Relaxed structures from a DFT study of these cases:
- a 2-atom Au cluster on α-cristobalite SiO2(101) with 4.9 single silanols per nm²
- a single Au adatom on α-cristobalite SiO2(101) with 4.9 single silanols per nm²
- a 3-atom Au cluster on α-cristobalite SiO2(101) with 4.9 single silanols per nm²
- a 4-atom Au cluster on α-cristobalite SiO2(101) with 4.9 single silanols per nm²
- a 5-atom Au cluster on α-cristobalite SiO2(101) with 4.9 single silanols per nm²
- a 6-atom Au cluster on α-cristobalite SiO2(101) with 4.9 single silanols per nm²

They can include metastable forms and reference structures, such as a clean host or a free molecule. Learned potentials proposed many of the starting structures, and made any amorphous part.

A slab (Au2H16O64Si32), relaxed in r2SCAN+rVV10 with the first 40 atoms held:
114
Lattice="12.8567 0 0 -2.0524 12.6918 0 0 0 26.8" pbc="T T F"
H 7.08 2.814 2
H 3.353 5.987 2
H -0.375 9.16 2
H 8.755 12.333 2
H 1.73 0.184 2.474
H 10.859 3.357 2.474
H 7.132 6.53 2.474
H 3.405 9.703 2.474
O 5.86 1.102 3.332
O 2.133 4.275 3.332
O 11.262 7.448 3.332
O 7.535 10.621 3.332
Si 6.589 2.542 3.355
Si 2.862 5.715 3.355
Si -0.866 8.888 3.355
Si 8.264 12.061 3.355
Si 2.254 0.294 3.843
O 9.267 0.518 3.774
Si 11.383 3.467 3.843
O 5.539 3.691 3.774
Si 7.656 6.64 3.843
O 1.812 6.864 3.774
Si 3.929 9.813 3.843
O 10.941 10.037 3.774
O 0 2.816 3.898
O 9.129 5.989 3.898
O 5.402 9.162 3.898
O 1.675 12.335 3.898
Si 5.232 0.017 4.345
O 2.383 1.84 4.29
Si 1.505 3.19 4.345
O 11.512 5.013 4.29
Si 10.634 6.363 4.345
O 7.785 8.186 4.29
Si 6.907 9.536 4.345
O 4.058 11.359 4.29
O 7.806 2.578 4.414
O 4.078 5.75 4.414
O 0.351 8.923 4.414
O 9.48 12.096 4.414
Si 1.654 8.067 4.848
Si 10.78 11.235 4.848
Si 9.106 1.72 4.857
O 10.41 2.673 4.865
Si 5.373 4.891 4.854
O 6.68 5.841 4.865
O 2.953 9.026 4.861
O -0.779 12.197 4.865
O 5.267 0.672 5.816
O 1.477 3.835 5.827
O 10.671 6.986 5.831
O 6.934 10.181 5.822
O 5.133 4.322 6.346
O 1.489 7.494 6.344
O 10.593 10.624 6.332
O 8.936 1.157 6.365
Si 4.578 0.432 7.249
O 5.516 8.496 7.242
O 1.708 11.729 7.203
O 0.046 2.237 7.336
Si 0.845 3.655 7.299
O 9.188 5.355 7.254
Si 10.001 6.757 7.278
Si 6.276 9.926 7.268
O 3.572 1.65 7.575
O 8.989 7.983 7.578
O 5.246 11.125 7.603
O -0.149 4.861 7.679
Si 9.37 1.367 7.913
Si 5.649 4.504 7.871
Si 1.973 7.751 7.869
Si 11.076 10.844 7.86
O 7.118 3.862 8.019
O 3.431 7.119 8.139
O -0.304 10.257 8.121
O 10.848 0.761 8.193
O 2.117 9.328 8.197
O -1.668 12.431 8.161
O 9.48 2.929 8.306
O 5.787 6.064 8.266
Si 1.238 10.67 8.344
O 5.73 0.419 8.384
Si 12.407 1.093 8.355
O 2.045 3.654 8.378
Si 8.633 4.308 8.363
O 11.138 6.785 8.424
Si 4.985 7.461 8.381
O 7.439 9.961 8.393
Si 3.334 2.756 8.735
Si 8.758 9.086 8.741
Si 4.999 12.249 8.745
O 8.317 0.561 8.838
Si -0.347 6.012 8.823
O 0.892 7.045 8.823
O 10.026 10.094 8.831
O 4.627 3.716 8.855
O 8.789 5.071 9.784
O 5.225 8.144 9.841
O 1.455 11.357 9.806
O -0.15 1.607 9.906
H 0.777 1.79 10.15
O 2.905 1.997 10.118
O 8.419 8.345 10.148
H 6.13 8.096 10.18
H 2.351 11.296 10.165
O 4.642 11.531 10.162
H 3.304 1.138 10.298
O -0.399 5.433 10.322
H 8.803 7.47 10.288
H 5.029 10.666 10.337
H 8.969 4.54 10.594
H 11.768 4.813 10.607
Au 11.196 2.552 11.133
Au 9.514 3.654 12.571

A slab (Au2H16O64Si32), relaxed in r2SCAN+rVV10 with the first 40 atoms held:
114
Lattice="12.8567 0 0 -2.0524 12.6918 0 0 0 26.8" pbc="T T F"
H 7.08 2.814 2
H 3.353 5.987 2
H -0.375 9.16 2
H 8.755 12.333 2
H 1.73 0.184 2.474
H 10.859 3.357 2.474
H 7.132 6.53 2.474
H 3.405 9.703 2.474
O 5.86 1.102 3.332
O 2.133 4.275 3.332
O 11.262 7.448 3.332
O 7.535 10.621 3.332
Si 6.589 2.542 3.355
Si 2.862 5.715 3.355
Si -0.866 8.888 3.355
Si 8.264 12.061 3.355
Si 2.254 0.294 3.843
O 9.267 0.518 3.774
Si 11.383 3.467 3.843
O 5.539 3.691 3.774
Si 7.656 6.64 3.843
O 1.812 6.864 3.774
Si 3.929 9.813 3.843
O 10.941 10.037 3.774
O 0 2.816 3.898
O 9.129 5.989 3.898
O 5.402 9.162 3.898
O 1.675 12.335 3.898
Si 5.232 0.017 4.345
O 2.383 1.84 4.29
Si 1.505 3.19 4.345
O 11.512 5.013 4.29
Si 10.634 6.363 4.345
O 7.785 8.186 4.29
Si 6.907 9.536 4.345
O 4.058 11.359 4.29
O 7.806 2.578 4.414
O 4.078 5.75 4.414
O 0.351 8.923 4.414
O 9.48 12.096 4.414
Si 9.105 1.717 4.849
Si 10.782 11.239 4.849
O 10.404 2.678 4.865
Si 5.378 4.892 4.854
O 6.682 5.846 4.865
Si 1.647 8.064 4.852
O 2.952 9.016 4.865
O -0.775 12.198 4.861
O 5.254 0.659 5.825
O 1.534 3.842 5.819
O 10.617 7.011 5.824
O 6.941 10.163 5.83
O 8.92 1.117 6.338
O 1.416 7.485 6.342
O 10.614 10.661 6.344
O 5.205 4.317 6.356
O 0.053 2.199 7.223
Si 4.602 0.413 7.277
Si 0.856 3.604 7.257
O 9.195 5.399 7.321
Si 9.983 6.822 7.292
O 5.458 8.541 7.262
Si 6.278 9.938 7.281
O 1.788 11.677 7.261
O 3.579 1.616 7.62
O -0.156 4.815 7.591
O 5.272 11.167 7.589
O 8.976 8.021 7.663
Si 9.413 1.333 7.864
Si 5.657 4.54 7.896
Si 1.936 7.673 7.865
Si -1.75 10.905 7.869
O 3.403 7.027 8.024
O 10.885 0.733 8.116
O -0.29 10.272 8.125
O 9.532 2.917 8.183
O 7.135 3.925 8.161
O 2.078 9.235 8.246
O -1.61 12.479 8.203
Si 8.688 4.269 8.349
O 5.778 6.105 8.266
O 5.771 0.449 8.398
Si 12.429 1.135 8.353
O 2.014 3.605 8.387
O 11.177 6.828 8.376
Si 4.921 7.475 8.358
O 7.422 9.958 8.42
Si 1.261 10.621 8.383
Si -0.388 5.935 8.739
Si 5.04 12.274 8.748
O 8.361 0.587 8.836
Si 3.338 2.751 8.752
O 4.61 3.748 8.837
O 0.909 6.894 8.85
Si 8.784 9.165 8.813
O 10.035 10.183 8.827
O -0.215 1.806 9.822
O 5.099 8.213 9.79
O 8.948 4.816 9.897
O 1.49 11.273 9.856
O -0.813 5.205 10.137
H 0.679 1.742 10.184
O 2.976 2.06 10.18
H 9.864 5.008 10.167
H 2.393 11.227 10.197
O 4.7 11.546 10.163
O 8.712 8.555 10.302
H 5.135 10.705 10.344
H 3.455 1.266 10.437
H -0.387 4.37 10.358
H 5.205 7.657 10.595
H 7.988 7.967 10.562
Au 7.366 5.656 11.117
Au 5.542 6.557 12.519

A slab (Au2H16O64Si32), relaxed in PBEsol with the first 40 atoms held:
114
Lattice="12.8567 0 0 -2.0524 12.6918 0 0 0 26.8" pbc="T T F"
H 7.08 2.814 2
H 3.353 5.987 2
H -0.375 9.16 2
H 8.755 12.333 2
H 1.73 0.184 2.474
H 10.859 3.357 2.474
H 7.132 6.53 2.474
H 3.405 9.703 2.474
O 5.86 1.102 3.332
O 2.133 4.275 3.332
O 11.262 7.448 3.332
O 7.535 10.621 3.332
Si 6.589 2.542 3.355
Si 2.862 5.715 3.355
Si -0.866 8.888 3.355
Si 8.264 12.061 3.355
Si 2.254 0.294 3.843
O 9.267 0.518 3.774
Si 11.383 3.467 3.843
O 5.539 3.691 3.774
Si 7.656 6.64 3.843
O 1.812 6.864 3.774
Si 3.929 9.813 3.843
O 10.941 10.037 3.774
O 0 2.816 3.898
O 9.129 5.989 3.898
O 5.402 9.162 3.898
O 1.675 12.335 3.898
Si 5.232 0.017 4.345
O 2.383 1.84 4.29
Si 1.505 3.19 4.345
O 11.512 5.013 4.29
Si 10.634 6.363 4.345
O 7.785 8.186 4.29
Si 6.907 9.536 4.345
O 4.058 11.359 4.29
O 7.806 2.578 4.414
O 4.078 5.75 4.414
O 0.351 8.923 4.414
O 9.48 12.096 4.414
Si 9.11 1.716 4.859
O 10.408 2.685 4.881
Si 5.378 4.893 4.853
O 6.69 5.845 4.883
Si 1.653 8.06 4.866
O 2.958 9.02 4.881
Si 10.787 11.238 4.865
O -0.769 12.199 4.879
O 5.233 0.678 5.823
O 1.559 3.84 5.829
O 6.893 10.178 5.843
O 10.634 6.963 5.855
O 5.16 4.307 6.346
O 8.956 1.104 6.355
O 1.457 7.459 6.361
O 10.633 10.668 6.378
Si 4.647 0.446 7.315
O 0.1 2.191 7.251
Si 0.91 3.597 7.289
Si 6.307 9.953 7.341
Si 10.066 6.827 7.361
O 5.559 8.517 7.372
O 1.872 11.686 7.351
O 9.254 5.428 7.52
O -0.108 4.814 7.626
O 3.6 1.627 7.691
O 9.078 8.061 7.685
O 5.277 11.135 7.761
Si 9.492 1.323 7.874
Si 5.708 4.517 7.857
Si 2.022 7.649 7.879
Si -1.665 10.903 7.893
O 7.178 3.826 7.99
O 3.49 6.984 8.042
O 10.962 0.701 8.131
O -0.211 10.239 8.124
O 9.635 2.914 8.189
O 5.914 6.071 8.246
O 2.179 9.216 8.236
O -1.511 12.476 8.244
O 5.879 0.558 8.359
Si 12.503 1.125 8.394
O 2.057 3.597 8.438
Si 8.688 4.2 8.386
O 11.284 6.875 8.428
Si 5.005 7.41 8.43
O 7.521 10.021 8.417
Si 1.342 10.591 8.437
Si 3.407 2.778 8.828
Si -0.3 5.932 8.792
Si 8.856 9.206 8.822
Si 5.087 12.343 8.835
O 8.46 0.602 8.885
O 4.686 3.779 8.867
O 1.01 6.881 8.898
O 10.143 10.188 8.907
O -0.15 1.785 9.878
O 8.699 4.582 10.027
O 5.048 7.948 9.959
O 1.526 11.139 9.957
O -0.71 5.209 10.204
H 0.746 1.689 10.256
O 3.126 2.173 10.312
H 5.907 8.21 10.333
O 8.541 8.56 10.287
H 2.45 11.187 10.27
O 4.752 11.727 10.308
H -0.286 4.349 10.38
H 9.589 4.693 10.422
H 3.926 1.986 10.863
H 9.288 8.415 10.885
H 4.637 12.445 10.989
Au 7.428 3.163 11.065
Au 5.894 1.555 12.169

A slab (Au2H16O64Si32), relaxed in rev-vdW-DF2 with the first 40 atoms held:
114
Lattice="12.8567 0 0 -2.0524 12.6918 0 0 0 26.8" pbc="T T F"
H 7.08 2.814 2
H 3.353 5.987 2
H -0.375 9.16 2
H 8.755 12.333 2
H 1.73 0.184 2.474
H 10.859 3.357 2.474
H 7.132 6.53 2.474
H 3.405 9.703 2.474
O 5.86 1.102 3.332
O 2.133 4.275 3.332
O 11.262 7.448 3.332
O 7.535 10.621 3.332
Si 6.589 2.542 3.355
Si 2.862 5.715 3.355
Si -0.866 8.888 3.355
Si 8.264 12.061 3.355
Si 2.254 0.294 3.843
O 9.267 0.518 3.774
Si 11.383 3.467 3.843
O 5.539 3.691 3.774
Si 7.656 6.64 3.843
O 1.812 6.864 3.774
Si 3.929 9.813 3.843
O 10.941 10.037 3.774
O 0 2.816 3.898
O 9.129 5.989 3.898
O 5.402 9.162 3.898
O 1.675 12.335 3.898
Si 5.232 0.017 4.345
O 2.383 1.84 4.29
Si 1.505 3.19 4.345
O 11.512 5.013 4.29
Si 10.634 6.363 4.345
O 7.785 8.186 4.29
Si 6.907 9.536 4.345
O 4.058 11.359 4.29
O 7.806 2.578 4.414
O 4.078 5.75 4.414
O 0.351 8.923 4.414
O 9.48 12.096 4.414
Si 9.107 1.713 4.864
O 10.41 2.683 4.892
Si 5.376 4.89 4.861
O 6.691 5.844 4.893
Si 1.651 8.058 4.871
O 2.96 9.02 4.891
Si 10.783 11.235 4.869
O -0.767 12.197 4.89
O 5.241 0.68 5.828
O 1.55 3.849 5.831
O 10.644 6.986 5.849
O 6.906 10.185 5.842
O 8.936 1.089 6.356
O 5.152 4.29 6.351
O 1.446 7.446 6.363
O 10.605 10.643 6.373
Si 4.652 0.435 7.32
O 0.128 2.17 7.266
Si 0.913 3.595 7.298
Si 6.314 9.944 7.336
O 1.881 11.667 7.341
Si 10.065 6.82 7.351
O 5.587 8.492 7.359
O 9.287 5.394 7.473
O 3.593 1.609 7.702
O -0.124 4.797 7.654
O 9.046 8.031 7.688
O 5.264 11.118 7.743
Si 9.506 1.29 7.869
Si 5.731 4.483 7.857
Si 2.041 7.626 7.874
Si -1.658 10.859 7.88
O 7.206 3.787 7.958
O 3.51 6.946 8.003
O 10.978 0.645 8.076
O -0.199 10.176 8.055
O 9.668 2.881 8.197
O 2.215 9.196 8.238
O -1.481 12.434 8.234
O 5.944 6.041 8.251
O 5.875 0.536 8.385
Si 12.514 1.077 8.382
O 2.075 3.615 8.437
Si 8.718 4.175 8.36
O 11.281 6.881 8.428
Si 5.023 7.379 8.412
O 7.524 10.022 8.423
Si 1.342 10.557 8.411
Si 3.41 2.769 8.839
Si -0.304 5.938 8.805
Si 8.85 9.185 8.829
Si 5.094 12.315 8.838
O 8.473 0.572 8.89
O 4.716 3.741 8.88
O 1.027 6.866 8.903
O 10.16 10.144 8.911
O -0.186 1.712 9.885
O 5.028 7.929 9.943
O 1.456 11.114 9.941
O 8.706 4.591 9.992
O -0.726 5.252 10.236
H 0.688 1.599 10.303
O 3.106 2.164 10.323
H 5.87 8.198 10.346
O 8.536 8.531 10.296
H 2.353 11.119 10.321
O 4.79 11.66 10.303
H 9.583 4.739 10.399
H -0.236 4.458 10.508
H 3.886 1.945 10.881
H 9.276 8.417 10.911
H 4.714 12.326 11.026
Au 7.423 3.166 11.124
Au 5.909 1.554 12.303

A slab (Au2H16O64Si32), relaxed in PBEsol with the first 40 atoms held:
114
Lattice="12.8567 0 0 -2.0524 12.6918 0 0 0 26.8" pbc="T T F"
H 7.08 2.814 2
H 3.353 5.987 2
H -0.375 9.16 2
H 8.755 12.333 2
H 1.73 0.184 2.474
H 10.859 3.357 2.474
H 7.132 6.53 2.474
H 3.405 9.703 2.474
O 5.86 1.102 3.332
O 2.133 4.275 3.332
O 11.262 7.448 3.332
O 7.535 10.621 3.332
Si 6.589 2.542 3.355
Si 2.862 5.715 3.355
Si -0.866 8.888 3.355
Si 8.264 12.061 3.355
Si 2.254 0.294 3.843
O 9.267 0.518 3.774
Si 11.383 3.467 3.843
O 5.539 3.691 3.774
Si 7.656 6.64 3.843
O 1.812 6.864 3.774
Si 3.929 9.813 3.843
O 10.941 10.037 3.774
O 0 2.816 3.898
O 9.129 5.989 3.898
O 5.402 9.162 3.898
O 1.675 12.335 3.898
Si 5.232 0.017 4.345
O 2.383 1.84 4.29
Si 1.505 3.19 4.345
O 11.512 5.013 4.29
Si 10.634 6.363 4.345
O 7.785 8.186 4.29
Si 6.907 9.536 4.345
O 4.058 11.359 4.29
O 7.806 2.578 4.414
O 4.078 5.75 4.414
O 0.351 8.923 4.414
O 9.48 12.096 4.414
Si 9.109 1.719 4.873
O 10.417 2.674 4.881
Si 5.375 4.89 4.87
O 6.687 5.842 4.881
Si 1.658 8.068 4.862
O 2.96 9.029 4.877
Si 10.782 11.233 4.863
O -0.774 12.199 4.881
O 5.27 0.675 5.823
O 1.469 3.831 5.839
O 10.67 6.975 5.844
O 6.936 10.181 5.83
O 8.942 1.176 6.401
O 5.131 4.338 6.38
O 1.499 7.515 6.376
O 10.597 10.627 6.359
O 1.682 11.732 7.206
Si 4.566 0.435 7.254
Si 0.829 3.663 7.315
O 9.171 5.345 7.29
Si 9.993 6.749 7.296
O 5.512 8.482 7.256
Si 6.269 9.921 7.279
O 0.022 2.243 7.371
O 3.553 1.66 7.566
O 8.97 7.983 7.57
O 5.226 11.122 7.598
O -0.163 4.881 7.688
Si 5.625 4.511 7.924
Si 1.962 7.783 7.915
Si 11.058 10.846 7.904
Si 9.35 1.378 7.967
O 7.097 3.871 8.096
O 3.419 7.149 8.223
O -0.317 10.272 8.202
O -1.692 12.436 8.217
O 10.831 0.774 8.281
O 2.112 9.361 8.264
O 5.714 0.431 8.402
Si 12.396 1.112 8.421
O 9.455 2.936 8.397
O 2.031 3.678 8.402
Si 8.616 4.329 8.437
O 5.76 6.069 8.35
Si 4.981 7.488 8.443
O 7.431 9.977 8.413
Si 1.228 10.709 8.395
O 11.123 6.802 8.455
Si 3.303 2.743 8.751
Si 8.736 9.067 8.758
Si 4.973 12.231 8.762
O 8.296 0.545 8.882
O 4.603 3.701 8.907
Si -0.359 6.02 8.856
O 0.872 7.073 8.863
O 10.011 10.075 8.876
O 8.776 5.125 9.85
O 1.482 11.446 9.839
O 5.267 8.216 9.883
O -0.089 1.624 9.97
O 2.821 1.938 10.108
O 8.354 8.29 10.148
H 3.168 1.029 10.219
H 0.872 1.807 10.159
H 8.676 7.367 10.226
H 6.208 8.185 10.169
H 2.413 11.399 10.15
O 4.577 11.48 10.163
H 4.903 10.566 10.275
O -0.398 5.443 10.36
H 11.815 4.749 10.642
H 9.04 4.608 10.671
Au 11.319 2.614 11.179
Au 9.63 3.751 12.574

A slab (Au2H16O64Si32), relaxed in rev-vdW-DF2 with the first 40 atoms held:
114
Lattice="12.8567 0 0 -2.0524 12.6918 0 0 0 26.8" pbc="T T F"
H 7.08 2.814 2
H 3.353 5.987 2
H -0.375 9.16 2
H 8.755 12.333 2
H 1.73 0.184 2.474
H 10.859 3.357 2.474
H 7.132 6.53 2.474
H 3.405 9.703 2.474
O 5.86 1.102 3.332
O 2.133 4.275 3.332
O 11.262 7.448 3.332
O 7.535 10.621 3.332
Si 6.589 2.542 3.355
Si 2.862 5.715 3.355
Si -0.866 8.888 3.355
Si 8.264 12.061 3.355
Si 2.254 0.294 3.843
O 9.267 0.518 3.774
Si 11.383 3.467 3.843
O 5.539 3.691 3.774
Si 7.656 6.64 3.843
O 1.812 6.864 3.774
Si 3.929 9.813 3.843
O 10.941 10.037 3.774
O 0 2.816 3.898
O 9.129 5.989 3.898
O 5.402 9.162 3.898
O 1.675 12.335 3.898
Si 5.232 0.017 4.345
O 2.383 1.84 4.29
Si 1.505 3.19 4.345
O 11.512 5.013 4.29
Si 10.634 6.363 4.345
O 7.785 8.186 4.29
Si 6.907 9.536 4.345
O 4.058 11.359 4.29
O 7.806 2.578 4.414
O 4.078 5.75 4.414
O 0.351 8.923 4.414
O 9.48 12.096 4.414
Si 9.107 1.716 4.876
O 10.418 2.674 4.892
Si 5.374 4.887 4.873
O 6.688 5.842 4.892
Si 1.655 8.064 4.868
O 2.961 9.027 4.888
Si 10.78 11.231 4.869
O -0.771 12.197 4.891
O 5.269 0.677 5.827
O 1.481 3.84 5.838
O 10.676 6.986 5.846
O 6.935 10.185 5.834
O 8.925 1.142 6.391
O 5.121 4.31 6.374
O 1.48 7.484 6.372
O 10.582 10.615 6.362
O 1.717 11.705 7.223
Si 4.576 0.427 7.267
Si 0.844 3.648 7.316
O 9.192 5.332 7.278
Si 10.003 6.747 7.302
O 5.526 8.472 7.266
Si 6.275 9.92 7.289
O 0.06 2.21 7.354
O 3.545 1.638 7.594
O 8.972 7.972 7.599
O 5.222 11.114 7.623
O -0.177 4.845 7.695
Si 9.38 1.343 7.947
Si 5.657 4.476 7.907
Si 1.981 7.727 7.906
Si 11.087 10.819 7.898
O 7.128 3.809 8.038
O -0.291 10.204 8.142
O 10.863 0.711 8.212
O 3.442 7.068 8.164
O -1.625 12.411 8.221
O 5.822 6.04 8.318
O 2.155 9.308 8.252
O 5.729 0.438 8.417
Si 12.423 1.072 8.396
O 9.516 2.91 8.353
O 2.045 3.675 8.411
Si 8.642 4.285 8.403
Si 4.998 7.438 8.423
O 7.44 9.976 8.427
Si 1.251 10.649 8.383
O 11.133 6.786 8.47
Si 3.319 2.742 8.773
Si 8.75 9.072 8.781
Si 4.989 12.237 8.784
O 8.328 0.539 8.892
O 4.635 3.688 8.91
Si -0.352 5.987 8.868
O 0.898 7.024 8.874
O 10.037 10.07 8.888
O 8.778 5.063 9.833
O 5.225 8.136 9.891
O 1.451 11.355 9.853
O -0.145 1.611 9.957
H 0.794 1.79 10.206
O 2.859 1.973 10.157
H 6.142 8.091 10.231
O 8.384 8.317 10.19
H 2.358 11.296 10.217
O 4.605 11.509 10.204
H 3.241 1.09 10.323
H 8.754 7.423 10.316
O -0.387 5.386 10.369
H 4.978 10.625 10.368
H 11.839 4.682 10.633
H 8.922 4.522 10.654
Au 11.165 2.473 11.226
Au 9.37 3.477 12.635

A slab (Au3H16O64Si32, net moment 1 μB), relaxed in r2SCAN+rVV10 with the first 40 atoms held:
115
Lattice="12.8567 0 0 -2.0524 12.6918 0 0 0 26.8" pbc="T T F"
H 7.08 2.814 2
H 3.353 5.987 2
H -0.375 9.16 2
H 8.755 12.333 2
H 1.73 0.184 2.474
H 10.859 3.357 2.474
H 7.132 6.53 2.474
H 3.405 9.703 2.474
O 5.86 1.102 3.332
O 2.133 4.275 3.332
O 11.262 7.448 3.332
O 7.535 10.621 3.332
Si 6.589 2.542 3.355
Si 2.862 5.715 3.355
Si -0.866 8.888 3.355
Si 8.264 12.061 3.355
Si 2.254 0.294 3.843
O 9.267 0.518 3.774
Si 11.383 3.467 3.843
O 5.539 3.691 3.774
Si 7.656 6.64 3.843
O 1.812 6.864 3.774
Si 3.929 9.813 3.843
O 10.941 10.037 3.774
O 0 2.816 3.898
O 9.129 5.989 3.898
O 5.402 9.162 3.898
O 1.675 12.335 3.898
Si 5.232 0.017 4.345
O 2.383 1.84 4.29
Si 1.505 3.19 4.345
O 11.512 5.013 4.29
Si 10.634 6.363 4.345
O 7.785 8.186 4.29
Si 6.907 9.536 4.345
O 4.058 11.359 4.29
O 7.806 2.578 4.414
O 4.078 5.75 4.414
O 0.351 8.923 4.414
O 9.48 12.096 4.414
Si 9.108 1.722 4.848
Si 5.379 4.888 4.843
O 10.408 2.678 4.864
O 6.674 5.854 4.863
Si 1.653 8.064 4.856
O 2.954 9.024 4.864
Si 10.777 11.236 4.852
O -0.774 12.189 4.866
O 5.216 0.662 5.825
O 1.528 3.843 5.819
O 10.667 7.024 5.816
O 6.88 10.178 5.833
O 5.215 4.235 6.307
O 10.555 10.649 6.341
O 8.946 1.149 6.351
O 1.51 7.481 6.358
O 9.197 5.386 7.226
Si 4.582 0.459 7.294
O 0.131 2.172 7.264
Si 0.883 3.605 7.276
Si 10.002 6.787 7.262
Si 6.284 10.007 7.318
O 1.798 11.712 7.348
O 5.467 8.615 7.406
O -0.146 4.805 7.612
O 8.992 8.002 7.6
O 3.565 1.655 7.659
O 5.298 11.224 7.712
Si 5.727 4.5 7.818
Si 9.488 1.408 7.857
Si 1.978 7.698 7.897
Si -1.753 10.843 7.854
O 5.86 6.098 8.028
O -0.288 10.192 7.999
O 10.934 0.75 8.102
O 7.193 3.888 8.087
O 9.622 2.977 8.195
O 3.446 7.073 8.184
O -1.605 12.407 8.216
O 2.106 9.265 8.256
O 5.799 0.532 8.362
Si 12.487 1.098 8.376
O 2.047 3.651 8.393
Si 8.726 4.313 8.352
O 11.164 6.794 8.386
Si 5.003 7.411 8.375
O 7.494 10.035 8.388
Si 1.22 10.611 8.393
Si 8.782 9.124 8.748
O 8.431 0.683 8.848
Si 3.377 2.816 8.788
O 4.663 3.793 8.796
Si -0.369 5.938 8.752
O 0.912 6.924 8.833
Si 5.081 12.431 8.765
O 10.081 10.077 8.854
O 8.923 4.975 9.823
O -0.161 1.716 9.862
O 5.325 7.825 9.949
O 1.218 11.186 9.904
H 6.242 8.11 10.116
O 3.071 2.194 10.248
H 9.797 4.878 10.222
O -0.725 5.263 10.187
O 8.348 8.417 10.153
H 0.718 1.631 10.252
H 2.038 11.457 10.325
O 4.738 11.883 10.286
H 8.762 7.583 10.402
H -0.157 4.562 10.518
H 5.448 11.486 10.801
H 3.824 2.097 10.862
Au 5.379 5.825 11.181
Au 6.119 1.288 11.385
Au 5.559 3.575 12.289

A slab (Au3H16O64Si32, net moment 1 μB), relaxed in r2SCAN+rVV10 with the first 40 atoms held:
115
Lattice="12.8567 0 0 -2.0524 12.6918 0 0 0 26.8" pbc="T T F"
H 7.08 2.814 2
H 3.353 5.987 2
H -0.375 9.16 2
H 8.755 12.333 2
H 1.73 0.184 2.474
H 10.859 3.357 2.474
H 7.132 6.53 2.474
H 3.405 9.703 2.474
O 5.86 1.102 3.332
O 2.133 4.275 3.332
O 11.262 7.448 3.332
O 7.535 10.621 3.332
Si 6.589 2.542 3.355
Si 2.862 5.715 3.355
Si -0.866 8.888 3.355
Si 8.264 12.061 3.355
Si 2.254 0.294 3.843
O 9.267 0.518 3.774
Si 11.383 3.467 3.843
O 5.539 3.691 3.774
Si 7.656 6.64 3.843
O 1.812 6.864 3.774
Si 3.929 9.813 3.843
O 10.941 10.037 3.774
O 0 2.816 3.898
O 9.129 5.989 3.898
O 5.402 9.162 3.898
O 1.675 12.335 3.898
Si 5.232 0.017 4.345
O 2.383 1.84 4.29
Si 1.505 3.19 4.345
O 11.512 5.013 4.29
Si 10.634 6.363 4.345
O 7.785 8.186 4.29
Si 6.907 9.536 4.345
O 4.058 11.359 4.29
O 7.806 2.578 4.414
O 4.078 5.75 4.414
O 0.351 8.923 4.414
O 9.48 12.096 4.414
Si 9.106 1.723 4.841
O 10.41 2.673 4.866
Si 5.379 4.894 4.854
O 6.681 5.849 4.862
Si 1.649 8.065 4.855
O 2.953 9.021 4.865
Si 10.774 11.237 4.854
O -0.772 12.184 4.866
O 1.539 3.795 5.84
O 10.673 7.008 5.821
O 6.946 10.181 5.82
O 5.254 0.602 5.856
O 8.885 1.15 6.33
O 10.525 10.677 6.348
O 5.2 4.337 6.358
O 1.453 7.505 6.359
O 9.255 5.292 7.203
O 5.487 8.479 7.19
Si 4.594 0.36 7.309
O 0.164 2.082 7.287
Si 0.917 3.517 7.303
Si 10.021 6.717 7.263
Si 6.281 9.886 7.25
O 1.715 11.659 7.293
O -0.125 4.709 7.637
O 8.974 7.892 7.617
O 5.251 11.084 7.6
O 3.624 1.593 7.663
Si 9.422 1.347 7.841
Si 5.701 4.538 7.887
Si 1.93 7.673 7.898
Si 11.022 10.817 7.88
O 10.868 0.665 8.007
O -0.367 10.155 8.012
O 7.176 3.919 8.095
O 3.418 7.088 8.105
O 9.562 2.897 8.255
O 5.813 6.103 8.287
O 2.011 9.231 8.34
O -1.699 12.358 8.347
Si 12.393 1.066 8.386
O 2.085 3.557 8.418
Si 8.725 4.275 8.354
O 11.184 6.722 8.385
Si 4.96 7.47 8.353
O 7.43 9.887 8.384
Si 1.142 10.593 8.364
O 5.747 0.293 8.452
Si 5.085 12.231 8.72
O 8.341 0.598 8.785
Si 3.424 2.729 8.812
O 4.664 3.765 8.842
Si -0.363 5.847 8.765
O 0.907 6.85 8.839
Si 8.735 9.009 8.767
O 10.014 9.994 8.841
O 12.534 1.838 9.802
O 8.934 4.977 9.81
O 5.145 8.223 9.793
O 1.266 11.34 9.811
H 9.802 4.855 10.217
O -0.709 5.155 10.194
H 6.031 8.176 10.179
O 8.368 8.28 10.173
H 4.809 10.571 10.23
O 5.112 11.491 10.21
H 3.065 1.133 10.323
O 3.309 2.061 10.274
H 8.701 7.385 10.311
H -0.304 4.3 10.38
H 11.99 1.518 10.556
H 1.036 10.84 10.597
Au 7.167 11.655 11.098
Au 9.591 11.445 11.817
Au 10.44 1.12 12.129
